Relaxed surfaces of B7N5O3 (R3m)

Miller indices refer to the conventional cell with roughly a = 5.1 Å, c = 12.4 Å. A slab's termination, or an adsorbate's site, needn't be the most stable one. Unless it was free, the lattice is the bulk crystal's, which may come from another functional.

A (10-14) slab (35 B, 25 N and 15 O atoms), relaxed in r2SCAN with the first 23 atoms held:
75
Lattice="5.0689 0 0 0 7.1885 0 0 0 25.9477" pbc="T T F"
N 0 0.921 11.62
N 2.534 0.874 11.678
B 1.22 1.72 11.712
B 3.849 1.72 11.712
N 0 4.467 11.687
O 2.534 4.536 11.731
B 1.285 5.379 11.687
B 3.784 5.379 11.687
O 1.338 6.223 12.934
O 3.731 6.223 12.934
B 2.534 7.14 12.943
N 1.263 2.667 12.956
N 3.806 2.667 12.956
B 0 3.559 12.962
B 2.534 3.574 13.034
N 2.534 0.853 14.236
B 1.249 1.765 14.235
B 3.82 1.765 14.235
N 0 4.448 14.226
N 2.534 4.495 14.169
O 0 0.922 14.28
B 1.315 5.294 14.261
B 3.754 5.294 14.261
O 2.534 4.934 6.239
N 0 4.771 6.637
B 1.282 5.491 6.619
B 3.787 5.491 6.619
O 1.356 6.757 7.228
O 3.713 6.757 7.228
B 2.534 0.044 7.73
B 0 3.573 7.721
N 1.263 2.764 7.883
N 3.806 2.764 7.883
B 2.534 3.44 8.031
N 2.534 4.732 8.853
N 2.534 0.885 9.036
B 1.232 1.803 9.004
B 3.837 1.803 9.004
O 0 0.943 9.13
N 0 4.517 9.171
B 1.286 5.226 9.361
B 3.783 5.226 9.361
B 2.534 0.009 10.378
O 1.199 2.64 10.387
O 3.87 2.64 10.387
B 0 3.502 10.424
N 1.278 6.292 10.397
N 3.791 6.292 10.397
B 0 0.034 10.466
O 1.197 2.589 15.413
O 3.872 2.589 15.413
B 0 3.366 15.487
N 1.267 6.26 15.498
N 3.802 6.26 15.498
B 2.534 7.108 15.566
B 0 7.168 15.586
B 1.262 5.101 16.469
B 3.807 5.101 16.469
N 0 4.415 16.693
N 0 0.747 16.901
O 2.534 4.704 16.896
N 2.534 0.542 17.156
B 1.213 1.293 17.432
B 3.856 1.293 17.432
B 2.534 6.682 18.336
N 1.259 2.292 18.478
N 3.81 2.292 18.478
B 0 2.939 18.838
B 2.534 2.877 18.866
O 1.359 6.234 18.867
O 3.71 6.234 18.867
B 1.286 4.919 19.36
B 3.783 4.919 19.36
N 2.534 4.189 19.511
N 0 4.261 19.49

A (11-20) slab (35 B, 25 N and 15 O atoms), relaxed in r2SCAN:
75
Lattice="5.0971 0 0 0.0561 7.1883 0 0 0 25.844" pbc="T T F"
N 5.041 2.591 6.576
O 2.528 2.699 6.555
B 3.781 1.893 6.701
B 1.203 1.965 6.85
O 3.612 0.567 7.066
B 2.569 4.014 7.436
B 5.088 3.725 7.673
N 1.344 0.917 7.78
N 1.29 4.506 7.809
N 3.841 4.512 7.792
B 2.527 0.149 7.851
B 1.315 5.424 8.997
N 2.638 6.335 9.023
B 1.29 1.739 9.133
O 2.63 2.429 9.091
N 0.044 2.689 9.139
B 3.841 5.322 9.073
O 0.09 6.275 9.147
B 3.845 2.007 9.443
N 3.947 4.542 10.347
N 1.302 0.853 10.395
N 3.873 0.864 10.43
B 5.118 3.65 10.367
O 1.293 4.561 10.36
B 0.103 7.134 10.383
B 2.629 7.173 10.373
B 3.867 5.319 11.584
B 1.347 5.374 11.613
O 0.102 6.226 11.574
N 2.629 6.272 11.631
B 1.291 1.725 11.706
B 3.884 1.788 11.714
O 2.634 2.637 11.732
N 0.066 2.696 11.664
N 1.381 0.92 12.922
O 3.832 0.943 12.922
B 0.066 3.584 12.922
B 2.628 3.57 12.922
N 1.346 4.476 12.922
N 3.897 4.476 12.922
B 2.545 7.165 12.922
B 1.291 1.725 14.138
B 3.884 1.788 14.13
O 2.634 2.637 14.112
N 0.066 2.696 14.18
B 1.347 5.374 14.231
N 2.629 6.272 14.213
B 3.867 5.319 14.26
O 0.102 6.226 14.27
N 1.302 0.853 15.449
N 3.873 0.864 15.414
B 5.118 3.65 15.477
N 3.947 4.542 15.497
O 1.293 4.561 15.484
B 0.103 7.134 15.461
B 2.629 7.173 15.471
B 3.845 2.007 16.401
B 1.29 1.739 16.711
N 0.044 2.689 16.705
O 0.09 6.275 16.697
O 2.63 2.429 16.753
B 3.841 5.322 16.771
B 1.315 5.424 16.847
N 2.638 6.335 16.821
B 2.527 0.149 17.993
N 1.29 4.506 18.035
N 1.344 0.917 18.064
N 3.841 4.512 18.052
B 5.088 3.725 18.171
B 2.569 4.014 18.408
O 3.612 0.567 18.778
B 1.203 1.965 18.994
B 3.781 1.893 19.143
N 5.041 2.591 19.268
O 2.528 2.699 19.289

A (10-14) slab (35 B, 25 N and 15 O atoms), relaxed in r2SCAN with the first 30 atoms held:
75
Lattice="5.0689 0 0 0 7.1885 0 0 0 24.7876" pbc="T T F"
O 1.196 2.649 10.452
O 3.873 2.649 10.452
B 0 3.566 10.461
N 1.271 6.281 10.474
N 3.798 6.281 10.474
B 2.534 7.173 10.48
B 0 0 10.552
N 0 0.921 11.687
N 2.534 0.874 11.744
B 1.22 1.72 11.779
B 3.849 1.72 11.779
N 0 4.467 11.754
O 2.534 4.536 11.798
B 1.285 5.379 11.753
B 3.784 5.379 11.753
N 1.263 2.667 13.023
N 3.806 2.667 13.023
B 0 3.559 13.028
O 1.338 6.223 13.001
O 3.731 6.223 13.001
B 2.534 7.14 13.009
B 2.534 3.574 13.101
N 2.534 4.495 14.235
O 0 0.922 14.346
N 2.534 0.853 14.302
B 1.249 1.765 14.302
B 3.82 1.765 14.302
N 0 4.448 14.293
B 1.315 5.294 14.327
B 3.754 5.294 14.327
N 0 1.264 6.222
O 2.534 5.051 6.249
N 2.534 0.922 6.661
B 1.224 1.617 6.732
B 3.845 1.617 6.732
N 0 4.674 6.658
B 1.275 5.394 6.788
B 3.794 5.394 6.788
B 2.534 0.052 7.854
N 1.259 2.716 7.927
N 3.81 2.716 7.927
B 0 3.63 7.863
O 1.334 6.31 7.896
O 3.735 6.31 7.896
B 2.534 3.431 8.231
N 2.534 4.567 9.043
N 2.534 0.901 9.22
O 0 0.956 9.233
B 1.241 1.796 9.22
B 3.828 1.796 9.22
N 0 4.499 9.193
B 1.285 5.357 9.229
B 3.784 5.357 9.229
O 1.187 2.622 15.446
O 3.882 2.622 15.446
B 0 3.434 15.472
N 1.271 6.232 15.582
N 3.798 6.232 15.582
B 0 7.145 15.646
B 2.534 7.115 15.582
N 0 0.812 16.882
N 0 4.421 16.861
O 2.534 4.449 16.937
B 1.239 5.315 16.894
B 3.83 5.315 16.894
N 2.534 0.728 17.016
B 1.216 1.453 17.246
B 3.853 1.453 17.246
B 2.534 3.298 17.742
B 0 3.315 17.829
B 2.534 6.708 17.955
N 1.27 2.665 18.059
N 3.799 2.665 18.059
O 1.355 6.077 18.118
O 3.714 6.077 18.118

A (10-17) slab (49 B, 35 N and 21 O atoms), relaxed in r2SCAN with the first 45 atoms held:
105
Lattice="5.0689 0 0 -2.5345 11.0604 0 0 0 24.1953" pbc="T T F"
B 2.534 8.117 9.903
N 0 1.76 10.049
B 1.22 2.559 9.954
B 3.849 2.559 9.954
N 2.534 1.728 10.115
O -1.338 7.223 10.105
O 1.338 7.223 10.105
B 0 4.636 10.746
B -1.249 10.179 10.743
B 1.249 10.179 10.743
B 2.534 4.668 10.813
N 1.263 3.767 10.946
N 3.806 3.767 10.946
N 2.534 9.292 10.953
O 0 9.369 10.98
B 2.534 1.122 11.559
B -1.315 6.624 11.61
B 1.315 6.624 11.61
N 2.534 5.825 11.705
O 1.338 0.228 11.762
O 3.731 0.228 11.762
N 0 5.793 11.772
B 1.249 3.184 12.399
B 3.82 3.184 12.399
B 2.534 8.701 12.402
B 0 8.733 12.47
N 2.534 2.297 12.609
O 0 2.374 12.636
N -1.271 7.832 12.603
N 1.271 7.832 12.603
B 0 5.187 13.215
B -1.22 10.69 13.267
B 1.22 10.69 13.267
O 1.196 4.293 13.418
O 3.873 4.293 13.418
N 0 9.891 13.361
N 2.534 9.858 13.428
B 0 1.738 14.126
B 2.534 1.706 14.059
B -1.285 7.249 14.055
B 1.285 7.249 14.055
N 1.271 0.837 14.259
N 3.798 0.837 14.259
N 0 6.362 14.266
O 2.534 6.44 14.293
N 2.534 4.959 6.274
B 1.314 5.413 6.714
B 3.755 5.413 6.714
B 2.534 0.124 6.793
O 0 1.874 6.813
N 0 4.735 6.808
O -1.198 10.531 6.885
O 1.198 10.531 6.885
N 2.534 1.613 7.015
B 1.237 2.247 7.319
B 3.832 2.247 7.319
N -1.278 6.759 7.61
N 1.278 6.759 7.61
B 2.534 7.523 7.649
B 0 7.557 7.71
N 0 8.855 8.117
B -1.24 9.696 8.067
B 1.24 9.696 8.067
B 0 4.124 8.176
N 2.534 8.819 8.295
O 1.194 3.194 8.394
O 3.875 3.194 8.394
B -1.287 6.112 9.135
B 1.287 6.112 9.135
B 2.534 0.491 9.336
N 0 5.246 9.291
O 2.534 5.313 9.261
N -1.262 10.788 9.291
N 1.262 10.788 9.291
B 0 0.503 9.449
B 2.534 9.139 14.839
N 2.534 2.903 14.927
B 1.265 3.654 14.932
B 3.804 3.654 14.932
O -1.354 8.361 14.932
O 1.354 8.361 14.932
N 0 2.89 15.007
B 1.262 0.267 15.84
B 3.807 0.267 15.84
B 0 5.749 15.827
N 1.269 4.849 15.941
N 3.8 4.849 15.941
B 2.534 5.725 15.895
N 2.534 10.421 15.971
O 0 10.478 16.058
O 1.344 1.295 16.809
O 3.725 1.295 16.809
N 0 6.807 16.89
N 2.534 6.78 16.94
B 2.534 1.944 17.042
B 0 9.449 17.047
B 2.534 9.482 17.136
B 1.244 3.986 17.212
B 3.824 3.986 17.212
B -1.264 7.464 17.164
B 1.264 7.464 17.164
N -1.263 8.901 17.499
N 1.263 8.901 17.499
N 2.534 3.348 17.58
O 0 3.747 17.773

A (20-25) slab (49 B, 35 N and 21 O atoms), relaxed in r2SCAN with the first 45 atoms held:
105
Lattice="5.0689 0 0 -2.5345 11.0991 0 0 0 25.748" pbc="T T F"
N 2.534 0.578 10.72
O -1.338 6.103 10.686
O 1.338 6.103 10.686
O 0 0.635 10.779
B 1.249 1.465 10.929
B 3.82 1.465 10.929
B 2.534 6.994 10.905
N 0 4.079 11.536
N 2.534 4.138 11.491
N -1.263 9.633 11.542
N 1.263 9.633 11.542
B 1.315 4.895 11.764
B 3.754 4.895 11.764
B 0 10.5 11.752
B 2.534 10.498 11.826
O 1.196 2.001 12.337
O 3.873 2.001 12.337
O 0 7.631 12.429
N 2.534 7.574 12.371
B 0 2.891 12.556
B -1.249 8.462 12.579
B 1.249 8.462 12.579
N 0 0.035 13.142
N 1.271 5.531 13.192
N 3.798 5.531 13.192
N 0 11.075 13.187
B 1.22 0.792 13.415
B 3.849 0.792 13.415
B 2.534 6.397 13.402
B 0 6.396 13.476
N 0 3.471 14.021
O -1.196 8.997 13.987
O 1.196 8.997 13.987
O 2.534 3.529 14.08
B 1.285 4.359 14.23
B 3.784 4.359 14.23
B 0 9.888 14.206
N 1.263 1.428 14.843
N 3.806 1.428 14.843
N 0 7.031 14.792
N 2.534 6.973 14.837
B 0 2.295 15.053
B 2.534 2.293 15.127
B -1.22 7.788 15.065
B 1.22 7.788 15.065
N -1.276 10.865 6.621
N 1.276 10.865 6.621
B -1.276 9.4 6.817
B 1.276 9.4 6.817
B 2.534 0.38 6.938
O 0 8.785 6.862
B 0 0.399 6.982
N 2.534 8.672 7.072
N 2.534 1.5 7.936
N 0 1.584 7.876
B 2.534 7.428 7.973
N -1.275 6.703 8.244
N 1.275 6.703 8.244
B 1.254 1.948 8.49
B 3.815 1.948 8.49
B 0 7.383 8.546
N 0 4.689 9.098
O 2.534 4.65 9.057
B -1.249 5.503 9.128
B 1.249 5.503 9.128
O -1.2 10.253 9.185
O 1.2 10.253 9.185
B 0 10.809 9.456
N 0 8.275 9.677
N 1.264 2.616 9.862
N 3.805 2.616 9.862
N 2.534 8.197 9.914
B 0 3.548 10.022
B -1.258 9.008 9.989
B 1.258 9.008 9.989
B 2.534 3.533 10.121
B 1.234 0.151 15.546
B 3.835 0.151 15.546
O 1.326 4.824 15.707
O 3.743 4.824 15.707
N 0 10.517 15.706
O 2.534 10.753 15.82
B 2.534 5.805 15.997
N -1.269 8.495 16.439
N 1.269 8.495 16.439
B 1.308 3.601 16.5
B 3.761 3.601 16.5
N 2.534 2.884 16.566
B 0 9.19 16.562
N 0 2.855 16.705
B 2.534 8.959 16.968
N 2.534 6.199 17.476
B 0 1.583 17.712
O 0 6.123 17.694
B -1.235 6.724 17.998
B 1.235 6.724 17.998
O 1.17 0.982 18.11
O 3.899 0.982 18.11
N 2.534 9.941 18.141
B -1.316 10.674 18.31
B 1.316 10.674 18.31
N 0 9.958 18.473
B 0 8.448 18.904
O -1.171 7.75 18.973
O 1.171 7.75 18.973
